Relaxed surfaces of Ni14RuZn5N4 (P4/m)

Miller indices refer to the conventional cell with roughly a = 8.3 Å, c = 3.7 Å. A slab's termination, or an adsorbate's site, needn't be the most stable one. Unless it was free, the lattice is the bulk crystal's, which may come from another functional.

A (001) slab (16 N, 56 Ni, 4 Ru and 20 Zn atoms), relaxed in r2SCAN with the first 48 atoms held:
96
Lattice="8.2702 0 0 0 16.5405 0 0 0 20.0022" pbc="T T F"
N 4.997 1.647 5.885
N 1.648 3.273 5.895
N 6.623 4.997 5.895
N 3.273 6.623 5.885
N 4.997 9.917 5.885
N 1.648 11.544 5.895
N 6.623 13.267 5.895
N 3.273 14.894 5.885
Ni 4.135 0 6.069
Ni 6.658 0.817 6.066
Ni 0.819 1.613 6.065
Ni 3.333 2.483 6.078
Ni 5.795 3.328 6.076
Ni 0 4.135 6.053
Ni 2.476 4.942 6.076
Ni 4.937 5.787 6.078
Ni 7.452 6.657 6.065
Ni 1.612 7.453 6.066
Ni 4.135 8.27 6.069
Ni 6.658 9.087 6.066
Ni 0.819 9.884 6.065
Ni 3.333 10.753 6.078
Ni 5.795 11.598 6.076
Ni 0 12.405 6.053
Ni 2.476 13.213 6.076
Ni 4.937 14.057 6.078
Ni 7.452 14.927 6.065
Ni 1.612 15.723 6.066
Ru 0 0 7.821
Zn 2.482 0.822 7.821
Ni 5.013 1.639 7.821
Zn 7.449 2.482 7.821
Ni 1.639 3.257 7.821
Zn 4.135 4.135 7.821
Ni 6.631 5.013 7.821
Zn 0.822 5.788 7.821
Ni 3.257 6.631 7.821
Zn 5.788 7.449 7.821
Ru 0 8.27 7.821
Zn 2.482 9.092 7.821
Ni 5.013 9.909 7.821
Zn 7.449 10.753 7.821
Ni 1.639 11.527 7.821
Zn 4.135 12.405 7.821
Ni 6.631 13.284 7.821
Zn 0.822 14.058 7.821
Ni 3.257 14.902 7.821
Zn 5.788 15.719 7.821
Ni 4.135 0 9.644
Ni 4.135 8.27 9.644
Ni 6.676 0.809 9.689
Ni 0.808 1.594 9.685
N 5.003 1.646 9.699
Ni 3.324 2.462 9.672
N 1.644 3.268 9.702
Ni 5.81 3.323 9.675
Ni 0 4.135 9.658
Ni 2.461 4.947 9.675
N 6.626 5.003 9.702
Ni 4.946 5.809 9.672
N 3.268 6.625 9.699
Ni 7.462 6.677 9.685
Ni 1.595 7.461 9.689
Ni 6.676 9.079 9.689
Ni 0.808 9.864 9.685
N 5.003 9.916 9.699
Ni 3.324 10.732 9.672
N 1.644 11.538 9.702
Ni 5.81 11.594 9.675
Ni 0 12.405 9.658
Ni 2.461 13.217 9.675
N 6.626 13.273 9.702
Ni 4.946 14.079 9.672
N 3.268 14.895 9.699
Ni 7.462 14.947 9.685
Ni 1.595 15.731 9.689
Ru 0 0 11.462
Ni 5.007 1.637 11.493
Ni 1.641 3.26 11.494
Zn 4.135 4.135 11.53
Ni 6.629 5.01 11.494
Ni 3.263 6.634 11.493
Ru 0 8.27 11.462
Ni 5.007 9.907 11.493
Ni 1.641 11.53 11.494
Zn 4.135 12.405 11.53
Ni 6.629 13.28 11.494
Ni 3.263 14.904 11.493
Zn 2.499 0.826 11.562
Zn 7.445 2.501 11.567
Zn 0.825 5.769 11.567
Zn 5.771 7.444 11.562
Zn 2.499 9.096 11.562
Zn 7.445 10.771 11.567
Zn 0.825 14.04 11.567
Zn 5.771 15.714 11.562

A (001) slab (16 N, 56 Ni, 4 Ru and 20 Zn atoms), relaxed in r2SCAN with the first 48 atoms held:
96
Lattice="8.2702 0 0 0 16.5405 0 0 0 20.0022" pbc="T T F"
Zn 2.497 0.827 5.943
Zn 7.446 2.499 5.94
Zn 0.824 5.771 5.94
Zn 5.773 7.443 5.943
Zn 2.497 9.097 5.943
Zn 7.446 10.769 5.94
Zn 0.824 14.041 5.94
Zn 5.773 15.714 5.943
Ru 0 0 6.046
Ni 5.017 1.641 6.02
Ni 1.642 3.257 6.021
Zn 4.135 4.135 5.971
Ni 6.628 5.014 6.021
Ni 3.253 6.629 6.02
Ru 0 8.27 6.046
Ni 5.017 9.911 6.02
Ni 1.642 11.527 6.021
Zn 4.135 12.405 5.971
Ni 6.628 13.284 6.021
Ni 3.253 14.899 6.02
Ni 4.135 0 7.821
Ni 6.678 0.81 7.821
Ni 0.81 1.592 7.821
N 4.998 1.645 7.821
Ni 3.326 2.471 7.821
N 1.645 3.272 7.821
Ni 5.799 3.326 7.821
Ni 0 4.135 7.821
Ni 2.471 4.944 7.821
N 6.626 4.998 7.821
Ni 4.944 5.799 7.821
N 3.272 6.626 7.821
Ni 7.46 6.678 7.821
Ni 1.592 7.46 7.821
Ni 4.135 8.27 7.821
Ni 6.678 9.08 7.821
Ni 0.81 9.863 7.821
N 4.998 9.915 7.821
Ni 3.326 10.741 7.821
N 1.645 11.542 7.821
Ni 5.799 11.597 7.821
Ni 0 12.405 7.821
Ni 2.471 13.214 7.821
N 6.626 13.268 7.821
Ni 4.944 14.07 7.821
N 3.272 14.896 7.821
Ni 7.46 14.948 7.821
Ni 1.592 15.731 7.821
Ru 0 0 9.709
Zn 2.472 0.828 9.683
Ni 4.947 1.634 9.685
Zn 7.446 2.474 9.685
Ni 1.636 3.325 9.687
Zn 4.135 4.135 9.678
Ni 6.634 4.945 9.687
Zn 0.824 5.796 9.685
Ni 3.324 6.636 9.685
Zn 5.799 7.442 9.683
Ru 0 8.27 9.709
Zn 2.472 9.098 9.683
Ni 4.947 9.904 9.685
Zn 7.446 10.744 9.685
Ni 1.636 11.596 9.687
Zn 4.135 12.405 9.678
Ni 6.634 13.215 9.687
Zn 0.824 14.066 9.685
Ni 3.324 14.906 9.685
Zn 5.799 15.712 9.683
Ni 4.135 0 11.445
Ni 6.647 0.817 11.434
Ni 0.818 1.625 11.436
Ni 3.326 2.489 11.43
Ni 5.789 3.321 11.432
Ni 2.482 4.95 11.432
Ni 4.944 5.781 11.43
Ni 7.452 6.645 11.436
Ni 1.624 7.453 11.434
Ni 4.135 8.27 11.445
Ni 6.647 9.088 11.434
Ni 0.818 9.896 11.436
Ni 3.326 10.76 11.43
Ni 5.789 11.591 11.432
Ni 2.482 13.22 11.432
Ni 4.944 14.051 11.43
Ni 7.452 14.915 11.436
Ni 1.624 15.723 11.434
Ni 0 4.135 11.461
Ni 0 12.405 11.461
N 4.989 1.646 11.619
N 1.647 3.281 11.613
N 6.623 4.989 11.613
N 3.281 6.625 11.619
N 4.989 9.916 11.619
N 1.647 11.551 11.613
N 6.623 13.259 11.613
N 3.281 14.895 11.619

A (001) slab with N added as an adsorbate (17 N, 56 Ni, 4 Ru and 20 Zn atoms, net moment 8.1 μB), relaxed in r2SCAN with the first 48 atoms held:
97
Lattice="8.2702 0 0 0 16.5405 0 0 0 20.0022" pbc="T T F"
Zn 2.497 0.827 5.943
Zn 7.446 2.499 5.94
Zn 0.824 5.771 5.94
Zn 5.773 7.443 5.943
Zn 2.497 9.097 5.943
Zn 7.446 10.769 5.94
Zn 0.824 14.041 5.94
Zn 5.773 15.714 5.943
Ru 0 0 6.046
Ni 5.017 1.641 6.02
Ni 1.642 3.257 6.021
Zn 4.135 4.135 5.971
Ni 6.628 5.014 6.021
Ni 3.253 6.629 6.02
Ru 0 8.27 6.046
Ni 5.017 9.911 6.02
Ni 1.642 11.527 6.021
Zn 4.135 12.405 5.971
Ni 6.628 13.284 6.021
Ni 3.253 14.899 6.02
Ni 4.135 0 7.821
Ni 6.678 0.81 7.821
Ni 0.81 1.592 7.821
N 4.998 1.645 7.821
Ni 3.326 2.471 7.821
N 1.645 3.272 7.821
Ni 5.799 3.326 7.821
Ni 0 4.135 7.821
Ni 2.471 4.944 7.821
N 6.626 4.998 7.821
Ni 4.944 5.799 7.821
N 3.272 6.626 7.821
Ni 7.46 6.678 7.821
Ni 1.592 7.46 7.821
Ni 4.135 8.27 7.821
Ni 6.678 9.08 7.821
Ni 0.81 9.863 7.821
N 4.998 9.915 7.821
Ni 3.326 10.741 7.821
N 1.645 11.542 7.821
Ni 5.799 11.597 7.821
Ni 0 12.405 7.821
Ni 2.471 13.214 7.821
N 6.626 13.268 7.821
Ni 4.944 14.07 7.821
N 3.272 14.896 7.821
Ni 7.46 14.948 7.821
Ni 1.592 15.731 7.821
Ru 0 8.27 9.632
Ru 0 0 9.713
Zn 2.473 0.821 9.675
Ni 4.96 1.643 9.681
Zn 7.45 2.472 9.68
Ni 1.653 3.302 9.682
Zn 4.142 4.134 9.67
Ni 6.631 4.957 9.689
Zn 0.831 5.774 9.674
Ni 3.304 6.621 9.69
Zn 5.776 7.438 9.68
Zn 2.494 9.103 9.68
Ni 4.966 9.919 9.69
Zn 7.439 10.766 9.674
Ni 1.64 11.583 9.689
Zn 4.128 12.406 9.67
Ni 6.617 13.238 9.682
Zn 0.82 14.068 9.68
Ni 3.311 14.898 9.681
Zn 5.797 15.719 9.675
Ni 4.135 0 11.436
Ni 6.654 0.81 11.437
Ni 0.821 1.611 11.437
Ni 3.329 2.478 11.416
Ni 5.782 3.293 11.438
Ni 0.014 4.114 11.445
Ni 2.493 4.925 11.423
Ni 4.959 5.758 11.445
Ni 3.311 10.782 11.445
Ni 5.776 11.616 11.422
Ni 8.257 12.427 11.444
Ni 2.488 13.247 11.438
Ni 4.942 14.062 11.416
Ni 7.449 14.929 11.437
Ni 1.616 15.73 11.437
Ni 7.439 6.594 11.479
Ni 1.667 7.423 11.476
Ni 4.135 8.27 11.457
Ni 6.603 9.117 11.476
Ni 0.831 9.946 11.479
N 4.994 1.629 11.629
N 1.653 3.26 11.631
N 6.621 4.939 11.64
N 3.317 6.597 11.641
N 0 8.27 11.581
N 4.953 9.944 11.641
N 1.649 11.602 11.64
N 6.617 13.28 11.63
N 3.277 14.911 11.629

A (001) slab with O added as an adsorbate (16 N, 56 Ni, 1 O, 4 Ru and 20 Zn atoms, net moment 8.1 μB), relaxed in r2SCAN with the first 48 atoms held:
97
Lattice="8.2702 0 0 0 16.5405 0 0 0 20.0022" pbc="T T F"
Zn 2.497 0.827 5.943
Zn 7.446 2.499 5.94
Zn 0.824 5.771 5.94
Zn 5.773 7.443 5.943
Zn 2.497 9.097 5.943
Zn 7.446 10.769 5.94
Zn 0.824 14.041 5.94
Zn 5.773 15.714 5.943
Ru 0 0 6.046
Ni 5.017 1.641 6.02
Ni 1.642 3.257 6.021
Zn 4.135 4.135 5.971
Ni 6.628 5.014 6.021
Ni 3.253 6.629 6.02
Ru 0 8.27 6.046
Ni 5.017 9.911 6.02
Ni 1.642 11.527 6.021
Zn 4.135 12.405 5.971
Ni 6.628 13.284 6.021
Ni 3.253 14.899 6.02
Ni 4.135 0 7.821
Ni 6.678 0.81 7.821
Ni 0.81 1.592 7.821
N 4.998 1.645 7.821
Ni 3.326 2.471 7.821
N 1.645 3.272 7.821
Ni 5.799 3.326 7.821
Ni 0 4.135 7.821
Ni 2.471 4.944 7.821
N 6.626 4.998 7.821
Ni 4.944 5.799 7.821
N 3.272 6.626 7.821
Ni 7.46 6.678 7.821
Ni 1.592 7.46 7.821
Ni 4.135 8.27 7.821
Ni 6.678 9.08 7.821
Ni 0.81 9.863 7.821
N 4.998 9.915 7.821
Ni 3.326 10.741 7.821
N 1.645 11.542 7.821
Ni 5.799 11.597 7.821
Ni 0 12.405 7.821
Ni 2.471 13.214 7.821
N 6.626 13.268 7.821
Ni 4.944 14.07 7.821
N 3.272 14.896 7.821
Ni 7.46 14.948 7.821
Ni 1.592 15.731 7.821
Ru 0.001 8.27 9.65
Ru 0 0 9.71
Zn 2.473 0.823 9.676
Ni 4.958 1.632 9.681
Zn 7.447 2.467 9.678
Ni 1.646 3.303 9.681
Zn 4.143 4.125 9.668
Ni 6.634 4.947 9.687
Zn 0.831 5.777 9.688
Ni 3.314 6.619 9.688
Zn 5.789 7.437 9.697
Zn 2.482 9.104 9.698
Ni 4.956 9.922 9.688
Zn 7.439 10.762 9.689
Ni 1.636 11.593 9.687
Zn 4.128 12.414 9.668
Ni 6.624 13.237 9.681
Zn 0.823 14.073 9.678
Ni 3.312 14.909 9.681
Zn 5.797 15.717 9.676
Ni 4.135 0 11.44
Ni 6.656 0.811 11.438
Ni 0.823 1.604 11.438
Ni 3.333 2.475 11.417
Ni 5.783 3.288 11.44
Ni 0.011 4.087 11.446
Ni 2.504 4.909 11.423
Ni 4.951 5.738 11.445
Ni 3.319 10.803 11.445
Ni 5.767 11.631 11.423
Ni 8.26 12.453 11.446
Ni 2.487 13.253 11.44
Ni 4.937 14.065 11.416
Ni 7.447 14.936 11.438
Ni 1.615 15.73 11.438
Ni 7.438 6.552 11.497
Ni 1.69 7.386 11.495
Ni 4.135 8.27 11.45
Ni 6.58 9.151 11.496
Ni 0.833 9.988 11.497
N 4.996 1.626 11.63
N 1.657 3.253 11.628
N 6.623 4.933 11.622
N 3.32 6.593 11.622
N 4.95 9.947 11.623
N 1.647 11.607 11.622
N 6.613 13.287 11.628
N 3.275 14.914 11.63
O 0.001 8.27 11.767
